Relaxed structures from a DFT study of the etch step *WF4 + *F → WF5(g) (the W is an adatom, and takes F from the terrace) on W(110) with 8.0 F per nm² on its terrace

They can include metastable forms and reference structures, such as a clean host or a free molecule. Learned potentials proposed many of the starting structures, and made any amorphous part.

A slab (F13W65), relaxed in r2SCAN+rVV10 with the first 32 atoms held:
78
Lattice="10.9511 0 0 -3.6504 10.3248 0 0 0 22.5" pbc="T T F"
W 0.913 1.291 6
W 3.65 1.291 6
W 6.388 1.291 6
W 9.126 1.291 6
W 0 3.872 6
W 2.738 3.872 6
W 5.475 3.872 6
W 8.213 3.872 6
W -0.913 6.453 6
W 1.825 6.453 6
W 4.563 6.453 6
W 7.301 6.453 6
W -1.825 9.034 6
W 0.913 9.034 6
W 3.65 9.034 6
W 6.388 9.034 6
W 0 0 8.235
W 2.738 0 8.235
W 5.476 0 8.235
W 8.213 0 8.235
W -0.913 2.581 8.235
W 1.825 2.581 8.235
W 4.563 2.581 8.235
W 7.301 2.581 8.235
W -1.825 5.162 8.235
W 0.913 5.162 8.235
W 3.65 5.162 8.235
W 6.388 5.162 8.235
W -2.738 7.744 8.235
W 0 7.744 8.235
W 2.738 7.744 8.235
W 5.475 7.744 8.235
W 2.743 3.86 10.425
W 5.478 3.878 10.446
W 4.588 6.484 10.417
W 0.922 1.272 10.457
W 3.665 1.293 10.491
W 6.39 1.292 10.5
W 9.138 1.263 10.508
W 0.016 3.859 10.472
W 8.222 3.866 10.481
W -0.923 6.447 10.457
W 7.306 6.445 10.489
W 1.827 6.459 10.454
W -1.828 9.036 10.511
W 0.9 9.055 10.518
W 3.639 9.05 10.493
W 6.401 9.03 10.551
W 3.631 5.157 12.534
W 1.834 2.558 12.602
W 7.247 2.668 12.582
W 9.105 5.147 12.639
W 0.94 5.155 12.626
W 2.77 7.644 12.606
W -0.011 7.691 12.62
W 2.758 0.043 12.748
W 0.067 0.088 12.72
W -0.829 2.567 12.67
W 4.605 2.625 12.695
W 6.431 5.134 12.65
W 5.336 7.686 12.682
W 4.512 10.223 12.733
W 5.47 0.088 12.778
W -2.597 7.612 12.785
F 8.49 1.761 14.016
F 5.954 9.587 14.143
F -1.152 3.948 14.239
F 5.935 6.436 14.238
F 1.423 7.997 14.171
F -2.277 10.315 14.325
F 0.433 10.314 14.354
F 3.143 10.251 14.354
F 8.018 7.867 14.617
F 1.77 2.569 14.727
W 2.93 4.177 14.726
F 4.334 2.808 14.94
F 1.208 5.105 14.902
F 3.827 5.369 15.813

A slab (F13W65), relaxed in r2SCAN+rVV10 with the first 32 atoms held:
78
Lattice="10.9511 0 0 -3.6504 10.3248 0 0 0 22.5" pbc="T T F"
W 0.913 1.291 6
W 3.65 1.291 6
W 6.388 1.291 6
W 9.126 1.291 6
W 0 3.872 6
W 2.738 3.872 6
W 5.475 3.872 6
W 8.213 3.872 6
W -0.913 6.453 6
W 1.825 6.453 6
W 4.563 6.453 6
W 7.301 6.453 6
W -1.825 9.034 6
W 0.913 9.034 6
W 3.65 9.034 6
W 6.388 9.034 6
W 0 0 8.235
W 2.738 0 8.235
W 5.476 0 8.235
W 8.213 0 8.235
W -0.913 2.581 8.235
W 1.825 2.581 8.235
W 4.563 2.581 8.235
W 7.301 2.581 8.235
W -1.825 5.162 8.235
W 0.913 5.162 8.235
W 3.65 5.162 8.235
W 6.388 5.162 8.235
W -2.738 7.744 8.235
W 0 7.744 8.235
W 2.738 7.744 8.235
W 5.475 7.744 8.235
W 0.905 1.298 10.449
W 1.837 6.432 10.448
W -1.831 9.036 10.435
W 3.661 1.28 10.488
W 6.398 1.29 10.528
W 9.104 1.306 10.502
W 0.007 3.87 10.456
W 2.734 3.86 10.451
W 5.485 3.866 10.498
W 8.198 3.897 10.49
W -0.909 6.441 10.459
W 4.588 6.471 10.458
W 7.284 6.469 10.513
W 0.926 9.019 10.478
W 3.649 9.027 10.513
W 6.371 9.056 10.504
W -0.939 2.655 12.601
W 3.623 5.122 12.608
W -1.741 5.163 12.602
W 0.027 7.731 12.567
W -2.752 7.791 12.62
W -3.528 10.309 12.609
W -1.023 10.311 12.578
W 8.168 0.041 12.745
W 4.502 2.5 12.655
W 1.867 2.553 12.668
W 0.87 5.21 12.676
W 2.743 7.668 12.654
W 1.838 10.269 12.739
W 7.349 2.662 12.753
W 6.292 5.157 12.785
W 5.454 7.747 12.758
F 10.152 1.102 14.113
F 0.079 9.348 14.072
F 8.376 6.306 14.156
F 5.107 1.31 14.284
F 7.667 1.33 14.317
F 2.503 8.917 14.287
F 5.039 9.101 14.307
F 6.71 3.861 14.355
F 5.888 6.49 14.365
F 1.683 2.686 14.78
W 2.77 4.37 14.877
F 0.938 5.121 14.859
F 4.082 3.344 15.683
F 3.247 5.87 15.84

A slab (F13W65), relaxed in r2SCAN+rVV10 with the first 32 atoms held:
78
Lattice="10.9511 0 0 -3.6504 10.3248 0 0 0 22.5" pbc="T T F"
W 0.913 1.291 6
W 3.65 1.291 6
W 6.388 1.291 6
W 9.126 1.291 6
W 0 3.872 6
W 2.738 3.872 6
W 5.475 3.872 6
W 8.213 3.872 6
W -0.913 6.453 6
W 1.825 6.453 6
W 4.563 6.453 6
W 7.301 6.453 6
W -1.825 9.034 6
W 0.913 9.034 6
W 3.65 9.034 6
W 6.388 9.034 6
W 0 0 8.235
W 2.738 0 8.235
W 5.476 0 8.235
W 8.213 0 8.235
W -0.913 2.581 8.235
W 1.825 2.581 8.235
W 4.563 2.581 8.235
W 7.301 2.581 8.235
W -1.825 5.162 8.235
W 0.913 5.162 8.235
W 3.65 5.162 8.235
W 6.388 5.162 8.235
W -2.738 7.744 8.235
W 0 7.744 8.235
W 2.738 7.744 8.235
W 5.475 7.744 8.235
W 0.905 1.28 10.435
W 0.025 3.867 10.443
W 2.728 3.855 10.435
W 5.464 3.877 10.446
W 4.571 6.486 10.423
W 3.652 1.289 10.486
W 6.381 1.297 10.476
W 9.131 1.296 10.474
W 8.211 3.873 10.455
W -0.92 6.456 10.493
W 1.814 6.453 10.471
W 7.29 6.473 10.494
W -1.812 9.019 10.504
W 6.389 9.034 10.531
W 0.928 9.02 10.561
W 3.644 9.036 10.56
W -1.787 5.109 12.541
W 3.629 5.151 12.549
W 0.058 0.01 12.608
W 2.718 0.064 12.617
W 1.778 2.519 12.627
W 7.297 2.64 12.588
W 10.008 2.634 12.626
W 6.349 5.164 12.611
W 5.488 0.131 12.733
W 8.197 0.079 12.69
W 4.635 2.616 12.695
W 0.87 5.133 12.666
W 2.722 7.603 12.747
W 5.432 7.647 12.745
W -0.005 7.632 12.78
W -2.734 7.824 12.818
F 7.889 5.765 14.065
F 9.659 0.006 14.215
F 0.346 10.099 14.229
F 8.651 2.479 14.258
F 1.404 7.805 14.334
F 4.1 7.874 14.309
F 6.746 7.932 14.324
F 3.175 10.244 14.307
F -1.343 7.779 14.381
W 2.946 4.138 14.737
F 1.795 2.521 14.751
F 4.36 2.779 14.935
F 1.219 5.042 14.942
F 3.828 5.35 15.819

A slab (F8W64), relaxed in r2SCAN+rVV10 with the first 32 atoms held:
72
Lattice="10.9511 0 0 -3.6504 10.3248 0 0 0 22.5" pbc="T T F"
W 0.913 1.291 6
W 3.65 1.291 6
W 6.388 1.291 6
W 9.126 1.291 6
W 0 3.872 6
W 2.738 3.872 6
W 5.475 3.872 6
W 8.213 3.872 6
W -0.913 6.453 6
W 1.825 6.453 6
W 4.563 6.453 6
W 7.301 6.453 6
W -1.825 9.034 6
W 0.913 9.034 6
W 3.65 9.034 6
W 6.388 9.034 6
W 0 0 8.235
W 2.738 0 8.235
W 5.476 0 8.235
W 8.213 0 8.235
W -0.913 2.581 8.235
W 1.825 2.581 8.235
W 4.563 2.581 8.235
W 7.301 2.581 8.235
W -1.825 5.162 8.235
W 0.913 5.162 8.235
W 3.65 5.162 8.235
W 6.388 5.162 8.235
W -2.738 7.744 8.235
W 0 7.744 8.235
W 2.738 7.744 8.235
W 5.475 7.744 8.235
W 0.918 1.288 10.45
W 0.013 3.875 10.436
W 2.738 3.872 10.439
W 5.462 3.869 10.436
W 4.557 6.455 10.45
W 3.663 1.276 10.477
W 6.412 1.279 10.49
W 9.142 1.285 10.502
W 8.213 3.872 10.459
W -0.937 6.465 10.489
W 1.813 6.468 10.476
W 7.285 6.459 10.502
W -1.818 9.029 10.522
W 3.643 9.04 10.522
W 6.388 9.034 10.522
W 0.912 9.034 10.562
W -0.888 2.642 12.637
W 1.836 2.577 12.587
W 4.591 2.626 12.578
W 7.265 2.648 12.567
W -1.79 5.096 12.567
W 0.884 5.118 12.579
W 6.364 5.102 12.636
W 3.639 5.166 12.587
W 0.086 0.008 12.662
W 2.728 0.119 12.659
W 2.748 7.626 12.658
W 5.389 7.735 12.662
W 5.516 0.125 12.759
W -0.041 7.618 12.759
W -2.741 7.78 12.819
W 4.566 10.289 12.82
F 8.539 1.946 14.077
F 7.887 5.796 14.078
F 6.646 7.846 14.295
F 1.466 7.919 14.252
F 0.36 10.153 14.253
F 6.13 10.222 14.296
F -1.344 7.835 14.39
F 3.169 10.235 14.39

A slab (F13W65), relaxed in r2SCAN+rVV10 with the first 32 atoms held:
78
Lattice="10.9511 0 0 -3.6504 10.3248 0 0 0 22.5" pbc="T T F"
W 0.913 1.291 6
W 3.65 1.291 6
W 6.388 1.291 6
W 9.126 1.291 6
W 0 3.872 6
W 2.738 3.872 6
W 5.475 3.872 6
W 8.213 3.872 6
W -0.913 6.453 6
W 1.825 6.453 6
W 4.563 6.453 6
W 7.301 6.453 6
W -1.825 9.034 6
W 0.913 9.034 6
W 3.65 9.034 6
W 6.388 9.034 6
W 0 0 8.235
W 2.738 0 8.235
W 5.476 0 8.235
W 8.213 0 8.235
W -0.913 2.581 8.235
W 1.825 2.581 8.235
W 4.563 2.581 8.235
W 7.301 2.581 8.235
W -1.825 5.162 8.235
W 0.913 5.162 8.235
W 3.65 5.162 8.235
W 6.388 5.162 8.235
W -2.738 7.744 8.235
W 0 7.744 8.235
W 2.738 7.744 8.235
W 5.475 7.744 8.235
W -0.003 3.838 10.436
W 1.831 6.451 10.446
W 3.674 9.073 10.434
W 0.922 1.274 10.506
W 3.646 1.303 10.512
W 6.366 1.327 10.484
W 9.129 1.3 10.514
W 2.737 3.868 10.492
W 5.469 3.884 10.509
W 8.213 3.859 10.494
W -0.911 6.441 10.486
W 4.553 6.47 10.453
W 7.303 6.451 10.465
W -1.805 9.013 10.465
W 0.93 9.033 10.476
W 6.435 9.013 10.482
W 8.116 0.02 12.564
W 0.866 5.045 12.644
W 9.123 5.117 12.587
W 6.346 5.276 12.59
W 5.552 7.709 12.595
W 2.794 7.813 12.629
W -0.892 10.233 12.633
W 1.848 10.283 12.609
W -0.905 2.574 12.676
W 1.856 2.586 12.694
W 3.635 5.237 12.707
W 0.053 7.645 12.686
W -3.533 10.21 12.653
W 7.276 2.5 12.789
W 4.56 2.671 12.757
W -2.675 7.722 12.846
F 0.347 1.652 14.112
F 7.622 4.513 14.075
F 5.739 9.543 14.055
F 4.148 0.149 14.212
F 8.756 2.25 14.298
F 3.132 2.526 14.325
F 5.887 2.565 14.357
W 1.829 6.456 14.678
F 8.234 7.574 14.717
F 0.729 4.821 14.836
F 2.984 8.055 14.816
F 3.447 5.301 14.862
F 0.194 7.586 14.852
F 1.833 6.477 16.585

A slab (F13W65), relaxed in r2SCAN+rVV10 with the first 32 atoms held:
78
Lattice="10.9511 0 0 -3.6504 10.3248 0 0 0 22.5" pbc="T T F"
W 0.913 1.291 6
W 3.65 1.291 6
W 6.388 1.291 6
W 9.126 1.291 6
W 0 3.872 6
W 2.738 3.872 6
W 5.475 3.872 6
W 8.213 3.872 6
W -0.913 6.453 6
W 1.825 6.453 6
W 4.563 6.453 6
W 7.301 6.453 6
W -1.825 9.034 6
W 0.913 9.034 6
W 3.65 9.034 6
W 6.388 9.034 6
W 0 0 8.235
W 2.738 0 8.235
W 5.476 0 8.235
W 8.213 0 8.235
W -0.913 2.581 8.235
W 1.825 2.581 8.235
W 4.563 2.581 8.235
W 7.301 2.581 8.235
W -1.825 5.162 8.235
W 0.913 5.162 8.235
W 3.65 5.162 8.235
W 6.388 5.162 8.235
W -2.738 7.744 8.235
W 0 7.744 8.235
W 2.738 7.744 8.235
W 5.475 7.744 8.235
W -0.017 3.839 10.438
W 3.677 9.052 10.428
W 0.929 1.274 10.508
W 3.643 1.289 10.469
W 6.399 1.292 10.488
W 9.125 1.286 10.489
W 2.707 3.882 10.462
W 5.463 3.869 10.501
W 8.174 3.882 10.48
W -0.909 6.44 10.492
W 7.298 6.445 10.525
W 1.827 6.451 10.452
W 4.562 6.46 10.493
W -1.803 9.022 10.496
W 0.942 9.018 10.453
W 6.412 9.023 10.484
W 4.486 2.617 12.543
W 9.984 2.647 12.536
W 5.487 0.033 12.602
W 0.862 5.074 12.634
W -1.783 5.166 12.622
W 5.451 7.744 12.628
W -0.786 10.304 12.631
W 4.638 10.293 12.635
W 1.878 2.501 12.715
W 6.303 5.114 12.736
W 3.573 5.154 12.708
W -2.644 7.783 12.719
W 0.101 7.767 12.703
W 2.826 7.836 12.652
W 7.293 10.241 12.708
W 7.378 2.623 12.813
F 0.103 1.673 14.066
F 5.628 1.652 14.057
F 6.071 6.599 14.247
F 2.513 1.162 14.299
F 8.081 1.216 14.299
F 8.644 6.335 14.254
F -3.047 9.094 14.346
F 6.894 3.936 14.374
W 1.822 6.442 14.678
F 0.703 4.81 14.816
F 2.947 8.055 14.846
F 3.457 5.308 14.865
F 0.196 7.586 14.857
F 1.806 6.423 16.586

A slab (F13W65), relaxed in r2SCAN+rVV10 with the first 32 atoms held:
78
Lattice="10.9511 0 0 -3.6504 10.3248 0 0 0 22.5" pbc="T T F"
W 0.913 1.291 6
W 3.65 1.291 6
W 6.388 1.291 6
W 9.126 1.291 6
W 0 3.872 6
W 2.738 3.872 6
W 5.475 3.872 6
W 8.213 3.872 6
W -0.913 6.453 6
W 1.825 6.453 6
W 4.563 6.453 6
W 7.301 6.453 6
W -1.825 9.034 6
W 0.913 9.034 6
W 3.65 9.034 6
W 6.388 9.034 6
W 0 0 8.235
W 2.738 0 8.235
W 5.476 0 8.235
W 8.213 0 8.235
W -0.913 2.581 8.235
W 1.825 2.581 8.235
W 4.563 2.581 8.235
W 7.301 2.581 8.235
W -1.825 5.162 8.235
W 0.913 5.162 8.235
W 3.65 5.162 8.235
W 6.388 5.162 8.235
W -2.738 7.744 8.235
W 0 7.744 8.235
W 2.738 7.744 8.235
W 5.475 7.744 8.235
W -0.004 3.834 10.447
W 1.834 6.447 10.45
W 3.67 9.07 10.431
W 0.918 1.274 10.511
W 3.641 1.297 10.524
W 6.361 1.327 10.484
W 9.136 1.298 10.506
W 2.739 3.87 10.492
W 5.471 3.886 10.508
W 8.216 3.863 10.5
W -0.889 6.425 10.464
W 7.306 6.443 10.458
W 4.556 6.47 10.457
W -1.817 9.01 10.481
W 0.928 9.027 10.476
W 6.413 9.026 10.477
W 8.126 0.018 12.547
W -1.831 5.175 12.618
W 6.361 5.287 12.597
W -2.646 7.719 12.635
W 5.559 7.713 12.598
W 2.792 7.817 12.633
W -0.863 10.228 12.633
W 1.851 10.276 12.607
W 10.05 2.541 12.67
W 1.851 2.575 12.693
W 0.868 5.039 12.656
W 3.647 5.239 12.713
W 0.075 7.62 12.7
W -3.608 10.229 12.733
W 7.283 2.508 12.793
W 4.562 2.691 12.758
F 7.627 4.481 14.074
F 5.688 9.524 14.082
F 4.161 0.151 14.215
F 0.376 1.697 14.152
F 8.761 2.277 14.306
F 3.143 2.513 14.319
F -2.649 9.152 14.269
F 5.889 2.54 14.356
W 1.844 6.453 14.685
F 0.747 4.815 14.849
F 2.993 8.058 14.821
F 3.46 5.296 14.87
F 0.214 7.602 14.864
F 1.849 6.484 16.594
